Relaxed structures from a DFT study of C at the Σ11 (113)[1-10] symmetric tilt grain boundary in fcc Cu

They can include metastable forms and reference structures, such as a clean host or a free molecule. Learned potentials proposed many of the starting structures, and made any amorphous part.

A bicrystal and its third vector (CCu176), relaxed in r2SCAN:
177
Lattice="5.0567 -8.3857 -0.0001 5.0567 8.3857 0 -0.0003 0 24.0497" pbc="T T T"
Cu 5.705 -6.262 0
Cu 1.911 -2.071 0
Cu 4.439 -2.069 0
Cu 6.968 -2.072 0
Cu 3.174 2.124 0
Cu 5.702 2.119 0
Cu 8.234 2.119 0
Cu 4.44 6.317 0
Cu 3.178 -3.99 1.195
Cu 5.705 -3.989 1.196
Cu 1.912 0.204 1.196
Cu 4.438 0.204 1.195
Cu 6.969 0.201 1.195
Cu 9.499 0.204 1.195
Cu 3.175 4.396 1.196
Cu 5.703 4.396 1.195
Cu 4.442 -5.907 2.205
Cu 3.175 -1.715 2.206
Cu 5.702 -1.714 2.203
Cu 8.234 -1.714 2.203
Cu 1.912 2.479 2.207
Cu 4.438 2.479 2.205
Cu 6.969 2.476 2.201
Cu 5.704 6.67 2.205
Cu 4.442 -3.619 3.33
Cu 6.968 -3.616 3.327
Cu 0.648 0.574 3.329
Cu 3.175 0.574 3.329
Cu 5.702 0.574 3.328
Cu 8.234 0.574 3.328
Cu 4.438 4.766 3.33
Cu 6.968 4.764 3.326
Cu 5.705 -5.531 4.378
Cu 1.911 -1.338 4.373
Cu 4.44 -1.338 4.375
Cu 6.968 -1.338 4.372
Cu 3.173 2.855 4.378
Cu 5.702 2.854 4.372
Cu 8.233 2.854 4.372
Cu 4.439 7.047 4.375
Cu 3.176 -3.239 5.47
Cu 5.706 -3.24 5.477
Cu 1.911 0.953 5.477
Cu 4.436 0.955 5.476
Cu 6.967 0.953 5.468
Cu 9.499 0.955 5.476
Cu 3.172 5.145 5.476
Cu 5.702 5.146 5.469
Cu 4.44 -5.149 6.533
Cu 6.967 -5.148 6.539
Cu 0.645 -0.956 6.53
Cu 3.175 -0.956 6.53
Cu 5.704 -0.956 6.528
Cu 8.23 -0.956 6.527
Cu 4.437 3.237 6.532
Cu 6.967 3.236 6.525
Cu 5.705 -7.05 7.64
Cu 1.91 -2.862 7.621
Cu 4.441 -2.861 7.627
Cu 6.966 -2.853 7.638
Cu 3.171 1.336 7.64
Cu 5.703 1.333 7.624
Cu 8.23 1.333 7.623
Cu 4.436 5.525 7.627
Cu 3.172 -4.771 8.673
Cu 5.703 -4.769 8.69
Cu 1.91 -0.589 8.671
Cu 4.443 -0.58 8.678
Cu 6.966 -0.574 8.675
Cu 9.489 -0.58 8.677
Cu 3.173 3.616 8.69
Cu 5.704 3.614 8.673
Cu 4.416 -6.67 9.792
Cu 3.175 -2.495 9.796
Cu 5.697 -2.474 9.809
Cu 8.235 -2.474 9.808
Cu 1.909 1.716 9.814
Cu 4.459 1.716 9.792
Cu 6.966 1.709 9.805
Cu 5.7 5.89 9.796
Cu 4.427 -4.398 10.822
Cu 6.966 -4.363 10.823
Cu 0.608 -0.24 10.797
Cu 3.21 -0.239 10.798
Cu 5.714 -0.208 10.822
Cu 8.218 -0.208 10.822
Cu 4.448 3.987 10.823
Cu 6.966 3.978 10.817
Cu 5.659 -6.25 12.024
Cu 1.908 -2.201 12.025
Cu 4.452 -2.147 12.025
Cu 6.964 -2.111 12.025
C 1.908 0.649 12.025
Cu 3.213 2.137 12.025
Cu 5.711 2.07 12.025
Cu 8.217 2.07 12.025
Cu 4.42 6.238 12.025
Cu 4.424 -4.398 13.226
Cu 6.963 -4.363 13.227
Cu 5.711 -0.208 13.228
Cu 8.216 -0.208 13.228
Cu 4.445 3.988 13.227
Cu 6.963 3.978 13.233
Cu 0.606 -0.239 13.251
Cu 3.208 -0.239 13.253
Cu 5.694 -2.474 14.241
Cu 8.232 -2.474 14.241
Cu 1.907 1.716 14.235
Cu 6.964 1.709 14.245
Cu 4.414 -6.669 14.257
Cu 3.173 -2.495 14.254
Cu 4.457 1.717 14.258
Cu 5.698 5.891 14.254
Cu 3.17 -4.771 15.376
Cu 5.7 -4.769 15.36
Cu 1.907 -0.589 15.379
Cu 4.441 -0.579 15.373
Cu 6.964 -0.573 15.375
Cu 9.487 -0.579 15.372
Cu 3.171 3.616 15.36
Cu 5.702 3.615 15.376
Cu 5.703 -7.05 16.409
Cu 1.908 -2.862 16.429
Cu 4.438 -2.861 16.423
Cu 6.964 -2.853 16.411
Cu 3.169 1.336 16.409
Cu 5.701 1.334 16.426
Cu 8.228 1.334 16.426
Cu 4.434 5.525 16.422
Cu 4.438 -5.149 17.517
Cu 6.965 -5.148 17.511
Cu 0.643 -0.955 17.52
Cu 3.173 -0.955 17.52
Cu 5.701 -0.956 17.522
Cu 8.228 -0.956 17.522
Cu 4.435 3.237 17.517
Cu 6.965 3.236 17.524
Cu 3.174 -3.239 18.58
Cu 5.704 -3.24 18.573
Cu 1.908 0.954 18.573
Cu 4.434 0.955 18.574
Cu 6.965 0.953 18.582
Cu 9.497 0.955 18.574
Cu 3.17 5.146 18.573
Cu 5.7 5.147 18.58
Cu 5.703 -5.531 19.671
Cu 1.909 -1.337 19.677
Cu 4.438 -1.338 19.675
Cu 6.966 -1.338 19.678
Cu 3.171 2.855 19.672
Cu 5.7 2.855 19.678
Cu 8.231 2.855 19.678
Cu 4.436 7.047 19.675
Cu 4.44 -3.619 20.72
Cu 6.966 -3.616 20.722
Cu 0.646 0.574 20.72
Cu 3.173 0.574 20.72
Cu 5.7 0.574 20.722
Cu 8.233 0.574 20.722
Cu 4.436 4.767 20.72
Cu 6.966 4.765 20.724
Cu 4.44 -5.907 21.845
Cu 3.174 -1.715 21.844
Cu 5.701 -1.714 21.847
Cu 8.233 -1.713 21.847
Cu 1.91 2.479 21.843
Cu 4.436 2.479 21.845
Cu 6.966 2.477 21.849
Cu 5.703 6.671 21.844
Cu 3.176 -3.99 22.854
Cu 5.703 -3.989 22.854
Cu 1.91 0.204 22.853
Cu 4.436 0.204 22.854
Cu 6.967 0.201 22.854
Cu 9.498 0.204 22.854
Cu 3.173 4.397 22.854
Cu 5.7 4.396 22.854

A bicrystal and its third vector (Cu176), relaxed in r2SCAN:
176
Lattice="5.0567 -8.3857 0 5.0567 8.3857 0 0 0 24.0023" pbc="T T T"
Cu 5.689 -6.268 0
Cu 1.896 -2.075 0
Cu 4.425 -2.075 0
Cu 6.953 -2.075 0
Cu 3.16 2.117 0
Cu 5.689 2.117 0
Cu 8.217 2.117 0
Cu 4.425 6.31 0
Cu 3.16 -3.993 1.195
Cu 5.689 -3.993 1.195
Cu 1.896 0.199 1.195
Cu 4.425 0.199 1.195
Cu 6.953 0.199 1.195
Cu 9.481 0.199 1.195
Cu 3.16 4.392 1.195
Cu 5.689 4.392 1.195
Cu 4.425 -5.91 2.204
Cu 3.16 -1.717 2.204
Cu 5.689 -1.717 2.204
Cu 8.217 -1.717 2.204
Cu 1.896 2.475 2.204
Cu 4.425 2.475 2.204
Cu 6.953 2.475 2.204
Cu 5.689 6.668 2.204
Cu 4.425 -3.62 3.327
Cu 6.953 -3.62 3.327
Cu 0.632 0.573 3.327
Cu 3.16 0.573 3.327
Cu 5.689 0.573 3.327
Cu 8.217 0.573 3.327
Cu 4.425 4.766 3.327
Cu 6.953 4.766 3.327
Cu 5.689 -5.531 4.373
Cu 1.896 -1.338 4.373
Cu 4.425 -1.338 4.373
Cu 6.953 -1.338 4.373
Cu 3.16 2.855 4.373
Cu 5.689 2.855 4.373
Cu 8.217 2.855 4.373
Cu 4.425 7.047 4.373
Cu 3.16 -3.239 5.472
Cu 5.689 -3.239 5.472
Cu 1.896 0.954 5.472
Cu 4.425 0.954 5.472
Cu 6.953 0.954 5.472
Cu 9.481 0.954 5.472
Cu 3.16 5.147 5.472
Cu 5.689 5.147 5.472
Cu 4.425 -5.147 6.529
Cu 6.953 -5.147 6.529
Cu 0.632 -0.954 6.529
Cu 3.16 -0.954 6.529
Cu 5.689 -0.954 6.529
Cu 8.217 -0.954 6.529
Cu 4.425 3.239 6.529
Cu 6.953 3.239 6.529
Cu 5.689 -7.047 7.628
Cu 1.896 -2.855 7.628
Cu 4.425 -2.855 7.628
Cu 6.953 -2.855 7.628
Cu 3.16 1.338 7.628
Cu 5.689 1.338 7.628
Cu 8.217 1.338 7.628
Cu 4.425 5.531 7.628
Cu 3.16 -4.766 8.674
Cu 5.689 -4.766 8.674
Cu 1.896 -0.573 8.674
Cu 4.425 -0.573 8.674
Cu 6.953 -0.573 8.674
Cu 9.481 -0.573 8.674
Cu 3.16 3.62 8.674
Cu 5.689 3.62 8.674
Cu 4.425 -6.668 9.798
Cu 3.16 -2.475 9.798
Cu 5.689 -2.475 9.798
Cu 8.217 -2.475 9.798
Cu 1.896 1.717 9.798
Cu 4.425 1.717 9.798
Cu 6.953 1.717 9.798
Cu 5.689 5.91 9.798
Cu 4.425 -4.392 10.806
Cu 6.953 -4.392 10.806
Cu 0.632 -0.199 10.806
Cu 3.16 -0.199 10.806
Cu 5.689 -0.199 10.806
Cu 8.217 -0.199 10.806
Cu 4.425 3.993 10.806
Cu 6.953 3.993 10.806
Cu 5.689 -6.31 12.001
Cu 1.896 -2.117 12.001
Cu 4.425 -2.117 12.001
Cu 6.953 -2.117 12.001
Cu 3.16 2.075 12.001
Cu 5.689 2.075 12.001
Cu 8.217 2.075 12.001
Cu 4.425 6.268 12.001
Cu 4.425 -4.392 13.196
Cu 6.953 -4.392 13.196
Cu 0.632 -0.199 13.196
Cu 3.16 -0.199 13.196
Cu 5.689 -0.199 13.196
Cu 8.217 -0.199 13.196
Cu 4.425 3.993 13.196
Cu 6.953 3.993 13.196
Cu 4.425 -6.668 14.205
Cu 3.16 -2.475 14.205
Cu 5.689 -2.475 14.205
Cu 8.217 -2.475 14.205
Cu 1.896 1.717 14.205
Cu 4.425 1.717 14.205
Cu 6.953 1.717 14.205
Cu 5.689 5.91 14.205
Cu 3.16 -4.766 15.328
Cu 5.689 -4.766 15.328
Cu 1.896 -0.573 15.328
Cu 4.425 -0.573 15.328
Cu 6.953 -0.573 15.328
Cu 9.481 -0.573 15.328
Cu 3.16 3.62 15.328
Cu 5.689 3.62 15.328
Cu 5.689 -7.047 16.374
Cu 1.896 -2.855 16.374
Cu 4.425 -2.855 16.374
Cu 6.953 -2.855 16.374
Cu 3.16 1.338 16.374
Cu 5.689 1.338 16.374
Cu 8.217 1.338 16.374
Cu 4.425 5.531 16.374
Cu 4.425 -5.147 17.473
Cu 6.953 -5.147 17.473
Cu 0.632 -0.954 17.473
Cu 3.16 -0.954 17.473
Cu 5.689 -0.954 17.473
Cu 8.217 -0.954 17.473
Cu 4.425 3.239 17.473
Cu 6.953 3.239 17.473
Cu 3.16 -3.239 18.53
Cu 5.689 -3.239 18.53
Cu 1.896 0.954 18.53
Cu 4.425 0.954 18.53
Cu 6.953 0.954 18.53
Cu 9.481 0.954 18.53
Cu 3.16 5.147 18.53
Cu 5.689 5.147 18.53
Cu 5.689 -5.531 19.629
Cu 1.896 -1.338 19.629
Cu 4.425 -1.338 19.629
Cu 6.953 -1.338 19.629
Cu 3.16 2.855 19.629
Cu 5.689 2.855 19.629
Cu 8.217 2.855 19.629
Cu 4.425 7.047 19.629
Cu 4.425 -3.62 20.675
Cu 6.953 -3.62 20.675
Cu 0.632 0.573 20.675
Cu 3.16 0.573 20.675
Cu 5.689 0.573 20.675
Cu 8.217 0.573 20.675
Cu 4.425 4.766 20.675
Cu 6.953 4.766 20.675
Cu 4.425 -5.91 21.799
Cu 3.16 -1.717 21.799
Cu 5.689 -1.717 21.799
Cu 8.217 -1.717 21.799
Cu 1.896 2.475 21.799
Cu 4.425 2.475 21.799
Cu 6.953 2.475 21.799
Cu 5.689 6.668 21.799
Cu 3.16 -3.993 22.807
Cu 5.689 -3.993 22.807
Cu 1.896 0.199 22.807
Cu 4.425 0.199 22.807
Cu 6.953 0.199 22.807
Cu 9.481 0.199 22.807
Cu 3.16 4.392 22.807
Cu 5.689 4.392 22.807

A bicrystal and its third vector (CCu66), relaxed in r2SCAN:
67
Lattice="3.7926 -4.1928 -0.0001 3.7926 4.1928 0.0001 0 0.0004 24.1579" pbc="T T T"
Cu 1.901 -2.067 0
Cu 4.431 -2.066 0
Cu 3.163 2.127 0.001
Cu 1.901 0.208 1.197
Cu 4.431 0.208 1.198
Cu 6.956 0.208 1.198
Cu 3.164 -1.711 2.208
Cu 5.693 -1.711 2.211
Cu 4.43 2.481 2.208
Cu 0.637 0.576 3.335
Cu 3.165 0.576 3.335
Cu 5.693 0.576 3.34
Cu 1.901 -1.334 4.385
Cu 4.428 -1.337 4.386
Cu 3.166 2.856 4.387
Cu 3.168 -3.238 5.488
Cu 1.901 0.956 5.486
Cu 4.426 0.954 5.488
Cu 3.165 -0.954 6.548
Cu 5.693 -0.956 6.548
Cu 4.429 3.239 6.548
Cu 5.693 1.335 7.638
Cu 4.432 -2.857 7.654
Cu 3.162 1.336 7.654
Cu 1.901 -0.569 8.694
Cu 4.433 -0.58 8.706
Cu 6.954 -0.58 8.706
Cu 3.153 -2.477 9.813
Cu 1.901 1.723 9.847
Cu 4.441 1.716 9.813
Cu 0.602 -0.226 10.837
Cu 3.199 -0.226 10.836
Cu 5.693 -0.184 10.861
Cu 4.4 -2.076 12.079
C 1.901 0.626 12.079
Cu 5.693 2.038 12.079
Cu 3.194 2.117 12.08
Cu 0.602 -0.226 13.322
Cu 3.199 -0.226 13.322
Cu 5.693 -0.183 13.298
Cu 3.153 -2.476 14.346
Cu 1.901 1.723 14.312
Cu 4.441 1.717 14.346
Cu 1.901 -0.568 15.465
Cu 4.433 -0.58 15.453
Cu 6.954 -0.58 15.452
Cu 4.432 -2.856 16.505
Cu 3.162 1.336 16.505
Cu 5.693 1.336 16.521
Cu 3.165 -0.953 17.611
Cu 5.693 -0.955 17.611
Cu 4.429 3.24 17.611
Cu 3.168 -3.238 18.671
Cu 1.901 0.957 18.673
Cu 4.426 0.955 18.671
Cu 1.901 -1.334 19.774
Cu 4.428 -1.336 19.772
Cu 3.166 2.856 19.772
Cu 0.637 0.576 20.824
Cu 3.164 0.576 20.824
Cu 5.693 0.576 20.819
Cu 5.693 -1.71 21.948
Cu 3.164 -1.711 21.95
Cu 4.43 2.482 21.951
Cu 1.901 0.209 22.962
Cu 4.43 0.209 22.961
Cu 6.956 0.209 22.961

A bicrystal and its third vector (Cu66), relaxed in r2SCAN:
66
Lattice="3.7926 -4.1928 0 3.7926 4.1928 0 0 0 24.0821" pbc="T T T"
Cu 1.896 -2.07 0
Cu 4.425 -2.07 0
Cu 3.16 2.123 0
Cu 1.896 0.204 1.197
Cu 4.425 0.204 1.197
Cu 6.953 0.204 1.197
Cu 3.16 -1.715 2.21
Cu 5.689 -1.715 2.21
Cu 4.425 2.478 2.21
Cu 0.632 0.575 3.337
Cu 3.16 0.575 3.337
Cu 5.689 0.575 3.337
Cu 1.896 -1.337 4.387
Cu 4.425 -1.337 4.387
Cu 3.16 2.856 4.387
Cu 3.16 -3.238 5.49
Cu 1.896 0.954 5.49
Cu 4.425 0.954 5.49
Cu 3.16 -0.954 6.551
Cu 5.689 -0.954 6.551
Cu 4.425 3.238 6.551
Cu 4.425 -2.856 7.654
Cu 3.16 1.337 7.654
Cu 5.689 1.337 7.654
Cu 1.896 -0.575 8.704
Cu 4.425 -0.575 8.704
Cu 6.953 -0.575 8.704
Cu 3.16 -2.478 9.831
Cu 1.896 1.715 9.831
Cu 4.425 1.715 9.831
Cu 0.632 -0.204 10.844
Cu 3.16 -0.204 10.844
Cu 5.689 -0.204 10.844
Cu 4.425 -2.123 12.041
Cu 3.16 2.07 12.041
Cu 5.689 2.07 12.041
Cu 0.632 -0.204 13.238
Cu 3.16 -0.204 13.238
Cu 5.689 -0.204 13.238
Cu 3.16 -2.478 14.251
Cu 1.896 1.715 14.251
Cu 4.425 1.715 14.251
Cu 1.896 -0.575 15.378
Cu 4.425 -0.575 15.378
Cu 6.953 -0.575 15.378
Cu 4.425 -2.856 16.428
Cu 3.16 1.337 16.428
Cu 5.689 1.337 16.428
Cu 3.16 -0.954 17.531
Cu 5.689 -0.954 17.531
Cu 4.425 3.238 17.531
Cu 3.16 -3.238 18.592
Cu 1.896 0.954 18.592
Cu 4.425 0.954 18.592
Cu 1.896 -1.337 19.695
Cu 4.425 -1.337 19.695
Cu 3.16 2.856 19.695
Cu 0.632 0.575 20.745
Cu 3.16 0.575 20.745
Cu 5.689 0.575 20.745
Cu 3.16 -1.715 21.872
Cu 5.689 -1.715 21.872
Cu 4.425 2.478 21.872
Cu 1.896 0.204 22.885
Cu 4.425 0.204 22.885
Cu 6.953 0.204 22.885

A bicrystal and its third vector (CCu44), relaxed in r2SCAN:
45
Lattice="5.0567 0 -0.0003 -1.2642 4.1928 0.0002 -0.0016 0.0009 24.1703" pbc="T T T"
Cu 0.636 2.11 0
Cu 3.17 2.111 0
Cu 1.9 0.192 1.196
Cu 4.43 0.192 1.196
Cu -0.627 2.468 2.206
Cu 1.901 2.468 2.201
Cu 0.636 0.566 3.33
Cu 3.165 0.567 3.327
Cu 0.636 2.851 4.374
Cu 3.163 2.852 4.375
Cu 1.899 0.954 5.472
Cu 4.428 0.954 5.476
Cu -0.63 3.241 6.532
Cu 1.899 3.241 6.529
Cu 0.637 1.34 7.634
Cu 3.161 1.343 7.626
Cu 0.639 3.621 8.676
Cu 3.158 3.623 8.689
Cu 1.899 1.718 9.811
Cu 4.426 1.738 9.789
Cu -0.661 3.983 10.831
Cu 1.927 3.988 10.822
C 1.897 0.633 12.084
Cu 0.614 2.127 12.086
Cu 3.199 2.108 12.085
Cu -0.66 3.985 13.34
Cu 1.927 3.989 13.348
Cu 1.899 1.72 14.36
Cu 4.426 1.74 14.381
Cu 0.639 3.623 15.496
Cu 3.159 3.625 15.481
Cu 0.638 1.342 16.537
Cu 3.162 1.345 16.545
Cu -0.629 3.244 17.64
Cu 1.9 3.243 17.642
Cu 1.9 0.956 18.699
Cu 4.43 0.956 18.695
Cu 0.637 2.854 19.797
Cu 3.164 2.854 19.796
Cu 0.637 0.569 20.841
Cu 3.166 0.57 20.843
Cu -0.627 2.47 21.965
Cu 1.902 2.47 21.969
Cu 1.901 0.195 22.975
Cu 4.431 0.194 22.975

A bicrystal and its third vector (Cu44), relaxed in r2SCAN:
{"group": "P2_1/m", "cell": {"a": 2.528, "b": 24.035, "c": 4.379, "beta": 106.78}, "sites": [["Cu", "2e", 0.4968, 0.25, 0.4951], ["Cu", "4f", 0.0453, 0.6582, 0.5899], ["Cu", "4f", 0.1363, 0.022, 0.7726], ["Cu", "4f", 0.226, 0.2002, 0.9527], ["Cu", "4f", 0.3183, 0.6114, 0.1361], ["Cu", "4f", 0.4096, 0.0678, 0.3196]]}
